Relaxed point defects in HfSe2I2 (C2/m)

Each is one defect in a periodic cell, named by the atoms that it adds and removes. Nearby atoms may have rearranged, and its site needn't be the most stable one. Unless it was free, the lattice is the bulk crystal's, which may come from another functional.

Se in place of one I atom (Hf10I19Se21, charge +3), loosely relaxed in r2SCAN+rVV10:
50
Lattice="-9.9902 0 6.8477 -8.1421 6.3412 -7.1162 -8.1421 -6.3412 -7.1162" pbc="T T T"
Se -16.253 0.053 -12.29
Se -19.021 -0.024 -9.431
Se -11.829 -0.009 -9.302
I -12.926 -3.807 -8.86
I -12.996 3.775 -8.908
Se -20.941 -0.028 -8.106
Se -13.741 -0.01 -7.972
Hf -18.99 -1.729 -7.281
Hf -19.007 1.704 -7.31
Hf -11.775 -1.735 -7.177
Hf -11.815 1.742 -7.196
Se -24.379 -0.011 -6.746
Se -17.05 -0.003 -6.488
Se -9.852 0.024 -6.391
I -17.804 -3.792 -5.591
I -21.464 2.47 -5.615
I -17.838 3.769 -5.604
Se -6.748 -2.651 -5.516
I -14.14 -2.62 -5.53
I -14.174 2.597 -5.518
I -10.528 3.704 -5.456
I -10.427 -3.588 -5.398
I -6.87 2.674 -5.324
Se -18.966 -0.006 -5.157
Se -11.763 0.017 -5.066
Se -7.251 -0.007 -2.264
Se -14.571 -0.004 -2.193
I -15.753 -3.674 -2.064
I -19.397 2.565 -2.051
I -19.344 -2.515 -2.01
I -15.782 3.651 -1.971
I -8.472 -3.752 -1.868
I -12.153 -2.622 -1.847
I -12.12 2.564 -1.837
I -8.47 3.74 -1.831
Se -9.189 0.004 -0.972
Se -16.468 0.025 -0.89
Se -1.814 0.067 -0.62
Hf -18.16 4.406 -0.301
Hf -17.967 -4.221 -0.172
Hf -14.493 1.809 -0.163
Hf -14.612 -1.914 -0.147
Hf -7.267 -1.742 -0.139
Hf -7.245 1.717 -0.13
Se -12.65 -0.094 0.61
Se -5.321 -0.028 0.695
I -13.259 3.773 1.518
Se -14.58 -0.018 1.873
Se -7.255 -0.021 1.991
Se -9.949 0.032 4.918

Se in place of one I atom (Hf10I19Se21, charge -1), relaxed in r2SCAN+rVV10:
50
Lattice="-9.9902 0 6.8477 -8.1421 6.3412 -7.1162 -8.1421 -6.3412 -7.1162" pbc="T T T"
Se -16.164 0.052 -12.064
Se -19.057 -0.018 -9.425
Se -11.761 0.006 -9.311
I -13.004 -3.727 -8.879
I -13.026 3.712 -8.89
Se -20.976 -0.013 -8.084
Se -13.676 0.005 -7.968
Hf -19.043 -1.733 -7.281
Hf -19.04 1.71 -7.282
Hf -11.721 -1.713 -7.17
Hf -11.732 1.728 -7.168
Se -24.255 -0.008 -6.579
Se -17.094 -0.016 -6.482
Se -9.792 0.008 -6.365
Se -6.835 -2.694 -5.665
I -17.775 -3.75 -5.587
I -17.784 3.723 -5.572
I -14.129 -2.616 -5.53
I -14.143 2.611 -5.526
I -10.455 -3.651 -5.425
I -6.919 2.63 -5.419
I -10.54 3.778 -5.449
Se -19.011 -0.011 -5.139
Se -11.713 0.018 -5.025
Se -14.576 -0.025 -2.352
Se -7.27 -0.015 -2.27
I -15.701 -3.757 -2.031
I -19.376 -2.61 -2.006
I -19.362 2.655 -1.976
I -12.122 2.55 -1.851
I -15.747 3.729 -1.921
I -8.489 -3.736 -1.824
I -12.123 -2.606 -1.842
I -8.502 3.721 -1.818
Se -16.52 -0.013 -1.037
Se -9.187 -0.003 -0.925
Se -1.891 0.089 -0.756
Hf -18.115 4.717 -0.257
Hf -17.967 -4.496 -0.211
Hf -14.675 -1.79 -0.181
Hf -14.559 1.659 -0.204
Hf -7.252 -1.724 -0.123
Hf -7.238 1.702 -0.121
Se -12.68 -0.082 0.643
Se -5.297 -0.016 0.68
I -13.285 -3.766 1.502
I -13.276 3.7 1.499
Se -14.629 -0.035 1.943
Se -7.216 -0.01 2.023
Se -9.991 0.045 4.72

Se in place of one I atom (Hf10I19Se21, charge +2, atomic moments summing to 0.7 μB), loosely relaxed in r2SCAN+rVV10:
50
Lattice="-9.9902 0 6.8477 -8.1421 6.3412 -7.1162 -8.1421 -6.3412 -7.1162" pbc="T T T"
Se -16.257 0.053 -12.287
Se -19.03 -0.022 -9.444
Se -11.83 -0.012 -9.327
I -12.941 -3.8 -8.853
I -12.993 3.764 -8.897
Se -20.954 -0.024 -8.119
Se -13.745 -0.014 -7.988
Hf -19.008 -1.727 -7.291
Hf -19.021 1.699 -7.309
Hf -11.781 -1.713 -7.183
Hf -11.814 1.713 -7.198
Se -24.374 -0.006 -6.733
Se -17.065 -0.008 -6.494
Se -9.846 0.017 -6.389
I -17.796 -3.769 -5.589
I -21.472 2.479 -5.619
I -17.823 3.743 -5.597
I -14.138 -2.629 -5.533
Se -6.75 -2.631 -5.512
I -14.172 2.603 -5.524
I -10.519 3.691 -5.462
I -10.429 -3.581 -5.405
I -6.873 2.654 -5.322
Se -18.982 -0.009 -5.16
Se -11.759 0.017 -5.054
Se -7.258 -0.014 -2.269
Se -14.574 -0.007 -2.249
I -19.405 2.583 -2.06
I -15.747 -3.66 -2.045
I -19.354 -2.535 -2.015
I -15.767 3.652 -1.961
I -8.488 -3.736 -1.86
I -12.14 -2.609 -1.849
I -12.121 2.56 -1.843
I -8.478 3.729 -1.828
Se -9.192 0.004 -0.961
Se -16.481 0.018 -0.93
Se -1.802 0.058 -0.624
Hf -18.145 4.4 -0.303
Hf -17.955 -4.204 -0.157
Hf -14.495 1.736 -0.167
Hf -14.592 -1.837 -0.138
Hf -7.268 -1.73 -0.135
Hf -7.245 1.702 -0.124
Se -12.624 -0.079 0.639
Se -5.319 -0.03 0.706
I -13.273 3.769 1.496
Se -14.557 -0.017 1.932
Se -7.254 -0.019 2.01
Se -9.931 0.034 4.925

I in place of one Hf atom (Hf9I21Se20, charge +1), loosely relaxed in r2SCAN+rVV10:
50
Lattice="-9.9902 0 6.8477 -8.1421 6.3412 -7.1162 -8.1421 -6.3412 -7.1162" pbc="T T T"
Se -15.892 -0.532 -12.115
Se -18.996 0.024 -9.47
Se -11.924 -0.012 -9.252
I -13.054 -3.718 -8.829
I -12.882 3.818 -8.825
Se -20.927 0.049 -8.151
Se -13.847 0.016 -7.918
Hf -19.006 -1.679 -7.32
Hf -18.974 1.72 -7.31
Hf -11.928 -1.691 -7.063
Hf -11.845 1.684 -7.114
Se -24.359 -0.043 -6.991
I -8.219 -4.446 -6.659
Se -17.038 0.001 -6.514
Se -9.993 -0.036 -6.159
I -21.434 -2.479 -5.678
I -17.857 -3.701 -5.563
I -17.753 3.715 -5.598
I -14.278 -2.61 -5.469
I -6.845 2.58 -5.461
I -14.163 2.686 -5.513
I -10.503 3.733 -5.528
I -10.86 -3.723 -5.306
Se -18.949 0.015 -5.165
I -6.65 -2.258 -5.145
Se -11.976 0.035 -4.923
Se -14.467 0.012 -2.376
Se -7.286 0.034 -2.248
I -15.707 -3.567 -1.953
I -15.749 3.607 -2.034
I -8.427 -3.716 -1.859
I -12.038 -2.572 -1.863
I -19.354 2.235 -1.926
I -12.088 2.671 -1.933
I -19.502 -2.449 -1.815
I -8.503 3.727 -1.839
Se -16.336 0.013 -0.974
Se -9.217 0.012 -0.926
Se -1.778 0.057 -0.898
Hf -18.174 4.446 -0.499
Hf -14.38 -1.685 -0.201
Hf -14.383 1.734 -0.246
Hf -7.248 -1.678 -0.119
Hf -7.31 1.726 -0.089
Se -12.408 0.039 0.515
Se -5.355 0.037 0.738
I -13.217 -3.753 1.484
Se -14.258 0.113 1.944
Se -7.286 0.025 2.056
Se -10.374 -0.622 4.286

I in place of one Hf atom (Hf9I21Se20, charge +3), loosely relaxed in r2SCAN+rVV10:
50
Lattice="-9.9902 0 6.8477 -8.1421 6.3412 -7.1162 -8.1421 -6.3412 -7.1162" pbc="T T T"
Se -15.925 -0.017 -12.262
Se -18.919 -0.047 -9.456
Se -11.987 0.079 -9.385
I -13.086 -3.741 -8.873
I -12.892 3.867 -8.803
Se -20.893 0 -8.202
Se -13.869 0.098 -7.989
Hf -18.991 -1.726 -7.288
Hf -11.928 -1.591 -7.278
Hf -18.951 1.675 -7.331
Hf -11.842 1.739 -7.181
Se -24.354 -0.352 -7.031
I -8.381 -3.925 -6.378
Se -17.033 -0.034 -6.442
Se -9.953 -0.052 -6.334
I -17.808 3.695 -5.577
I -17.786 -3.701 -5.506
I -14.183 2.63 -5.498
I -11.174 -3.726 -5.435
I -14.102 -2.738 -5.405
I -6.951 2.478 -5.433
I -10.521 3.664 -5.426
Se -18.998 -0.016 -5.175
Se -11.91 0.04 -5.058
I -6.243 -1.713 -5.036
Se -14.385 0.052 -2.497
Se -7.358 -0.002 -2.2
I -15.729 -3.715 -2.084
I -19.383 2.334 -2.095
I -15.722 3.518 -2.055
I -19.506 -2.411 -1.953
I -8.41 -3.729 -1.883
I -11.894 -2.496 -1.922
I -12.037 2.519 -1.788
I -8.455 3.726 -1.77
Se -16.258 -0.06 -1.099
Se -1.856 -0.255 -0.866
Se -9.263 -0.033 -0.85
Hf -14.373 -1.881 -0.622
Hf -18.236 4.244 -0.399
Hf -14.442 1.686 -0.228
Hf -7.284 -1.735 -0.078
Hf -7.326 1.658 -0.083
Se -5.367 -0.031 0.749
Se -12.702 -0.138 0.758
I -13.282 -3.812 1.304
I -13.342 3.79 1.456
Se -7.289 -0.003 2.078
Se -14.429 0.287 2.266
Se -9.847 -0.162 4.944

I in place of one Hf atom (Hf9I21Se20, charge -1), loosely relaxed in r2SCAN+rVV10:
50
Lattice="-9.9902 0 6.8477 -8.1421 6.3412 -7.1162 -8.1421 -6.3412 -7.1162" pbc="T T T"
Se -15.759 0.009 -12.29
Se -19.008 0.025 -9.433
Se -11.915 0.027 -9.199
I -13.095 -3.645 -8.852
I -12.876 3.849 -8.821
Se -20.952 0.039 -8.128
Se -13.841 0.108 -7.88
Hf -19.032 -1.694 -7.305
Hf -18.991 1.71 -7.281
Hf -11.784 1.711 -7.084
Hf -11.996 -1.689 -6.987
Se -24.064 -0.545 -6.935
I -8.365 -4.305 -6.786
Se -17.062 0.002 -6.496
Se -10.002 -0.086 -6.117
I -17.888 -3.75 -5.588
I -14.538 -2.432 -5.566
I -17.705 3.694 -5.58
I -6.898 2.418 -5.501
I -14.1 2.772 -5.482
I -10.432 3.796 -5.502
I -6.678 -2.368 -5.232
I -11.319 -3.683 -5.125
Se -18.976 -0.018 -5.148
Se -11.981 0.096 -4.88
Se -14.369 -0.024 -2.41
Se -7.302 0.048 -2.265
I -15.742 3.506 -2.116
I -15.422 -3.682 -1.997
I -19.527 -2.388 -1.908
I -19.337 2.263 -1.894
I -12.101 2.649 -1.904
I -8.554 3.735 -1.867
I -8.396 -3.719 -1.827
I -11.903 -2.52 -1.771
Se -16.311 -0.104 -1.106
Se -9.226 0.021 -0.932
Se -1.75 0.112 -0.857
Hf -18.047 4.51 -0.454
Hf -14.372 -1.766 -0.263
Hf -14.435 1.643 -0.25
Hf -7.239 -1.645 -0.123
Hf -7.329 1.761 -0.101
Se -12.446 -0.002 0.566
Se -5.365 0.098 0.705
I -13.191 -3.749 1.526
I -13.255 3.706 1.465
Se -14.347 0.018 1.921
Se -7.281 0.047 2.046
Se -10.351 -0.623 4.317

I in place of one Hf atom (Hf9I21Se20, charge -2, atomic moments summing to 0.7 μB), loosely relaxed in r2SCAN+rVV10:
50
Lattice="-9.9902 0 6.8477 -8.1421 6.3412 -7.1162 -8.1421 -6.3412 -7.1162" pbc="T T T"
Se -15.743 -0.018 -12.308
Se -19.007 0.025 -9.447
Se -11.922 -0.006 -9.186
I -13.095 -3.668 -8.835
I -12.919 3.788 -8.798
Se -20.96 0.041 -8.153
Se -13.851 0.088 -7.872
Hf -19.027 -1.682 -7.311
Hf -19.004 1.711 -7.301
Hf -11.796 1.688 -7.076
Hf -11.994 -1.706 -6.969
Se -24.055 -0.568 -6.976
I -8.352 -4.332 -6.696
Se -17.057 0.018 -6.513
Se -10.01 -0.111 -6.095
I -17.899 -3.723 -5.574
I -21.362 2.571 -5.601
I -17.734 3.676 -5.589
I -14.549 -2.434 -5.549
I -6.858 2.421 -5.512
I -14.114 2.763 -5.488
I -10.421 3.743 -5.489
Se -18.968 -0.003 -5.162
I -11.33 -3.693 -5.128
I -6.643 -2.009 -5.113
Se -11.991 0.097 -4.862
Se -14.348 0.008 -2.431
Se -7.332 0.053 -2.244
I -15.748 3.477 -2.144
I -8.42 -3.71 -1.859
I -15.457 -3.629 -1.933
I -19.352 2.251 -1.895
I -12.095 2.711 -1.947
I -8.538 3.739 -1.865
I -11.905 -2.532 -1.789
I -19.512 -2.412 -1.838
Se -16.268 -0.088 -1.093
Se -1.909 -0.186 -0.958
Se -9.263 0.042 -0.907
Hf -18.05 4.507 -0.496
Hf -14.389 1.654 -0.259
Hf -14.32 -1.705 -0.235
Hf -7.274 -1.652 -0.125
Hf -7.346 1.756 -0.077
Se -12.325 0.109 0.474
Se -5.386 0.079 0.719
I -13.248 3.736 1.46
Se -14.237 -0.041 1.88
Se -7.303 0.033 2.064
Se -10.311 -0.6 4.287

I in place of one Se atom (Hf10I21Se19, charge +1), loosely relaxed in r2SCAN+rVV10:
50
Lattice="-9.9902 0 6.8477 -8.1421 6.3412 -7.1162 -8.1421 -6.3412 -7.1162" pbc="T T T"
I -15.665 0.076 -11.219
Se -19.07 -0.008 -9.416
Se -11.874 -0.017 -9.302
I -13.007 -3.75 -8.854
I -13.005 3.734 -8.855
Se -20.979 0.002 -8.076
Se -13.754 -0.004 -7.908
Hf -19.045 -1.717 -7.256
Hf -19.045 1.71 -7.253
Hf -11.794 -1.724 -7.16
Hf -11.792 1.704 -7.167
Se -24.548 -0.042 -6.681
Se -17.096 -0.005 -6.45
Se -9.826 -0.01 -6.403
I -17.807 -3.732 -5.532
I -10.451 -3.732 -5.463
I -14.122 -2.624 -5.465
I -6.902 -2.596 -5.468
I -14.123 2.615 -5.476
I -6.91 2.595 -5.478
I -17.799 3.726 -5.536
I -10.441 3.724 -5.475
Se -19.019 0.001 -5.117
Se -11.716 -0.001 -5.025
Se -14.5 -0.003 -2.387
Se -7.27 -0.005 -2.196
I -19.4 -2.574 -2.104
I -19.405 2.537 -2.134
I -15.753 -3.752 -1.98
I -15.751 3.75 -1.994
I -12.132 -2.623 -1.875
I -12.132 2.617 -1.878
I -8.536 -3.674 -1.763
I -8.534 3.663 -1.771
Se -16.433 0.006 -1.07
Se -9.195 0.002 -0.865
Se -1.857 -0.007 -0.618
Hf -18.167 4.438 -0.469
Hf -18.145 -4.48 -0.422
Hf -14.491 -1.71 -0.241
Hf -14.486 1.708 -0.241
Hf -7.25 -1.707 -0.051
Hf -7.253 1.71 -0.049
Se -12.56 -0.006 0.589
Se -5.306 -0.001 0.769
I -13.308 -3.745 1.485
I -13.309 3.744 1.487
Se -14.496 0.003 1.903
Se -7.242 0.003 2.085
Se -10.144 -0.009 4.625

I in place of one Se atom (Hf10I21Se19, charge -1), relaxed in r2SCAN+rVV10:
50
Lattice="-9.9902 0 6.8477 -8.1421 6.3412 -7.1162 -8.1421 -6.3412 -7.1162" pbc="T T T"
Se -16.631 -0.005 -12.091
Se -18.997 0 -9.48
Se -11.743 -0.005 -9.333
I -13.01 -3.748 -8.875
I -13.014 3.742 -8.878
Se -21.073 0.002 -8.186
Se -13.695 0 -8.035
Hf -19.074 -1.685 -7.363
Hf -19.073 1.688 -7.364
Hf -11.768 -1.713 -7.181
Hf -11.766 1.71 -7.182
Hf -8.108 -4.674 -6.951
Hf -8.11 4.674 -6.95
I -23.735 0 -6.52
Se -17.121 0 -6.493
Se -9.838 -0.005 -6.344
I -17.785 -3.706 -5.61
I -17.79 3.707 -5.607
I -10.585 -3.697 -5.459
I -14.183 -2.6 -5.538
I -14.186 2.595 -5.539
I -10.574 3.684 -5.466
I -6.896 -2.57 -5.352
I -6.896 2.571 -5.351
Se -19.075 0.002 -5.207
Se -11.779 -0.001 -5.038
Se -14.561 0.001 -2.366
Se -7.288 -0.003 -2.263
I -15.762 -3.641 -1.938
I -19.359 -2.643 -1.915
I -12.128 -2.585 -1.903
I -19.362 2.642 -1.912
I -12.125 2.586 -1.9
I -15.764 3.637 -1.934
I -8.494 -3.724 -1.84
I -8.487 3.73 -1.834
Se -16.457 0.004 -0.993
Se -9.211 0.004 -0.931
Se -1.912 0 -0.937
Hf -14.506 -1.699 -0.218
Hf -14.501 1.701 -0.214
Hf -7.277 -1.717 -0.12
Hf -7.271 1.713 -0.12
Se -12.541 -0.002 0.561
Se -5.335 -0.005 0.7
I -13.191 -3.627 1.494
I -13.196 3.635 1.499
Se -14.436 0.001 1.935
Se -7.26 0.002 2.032
Se -9.806 0 4.901
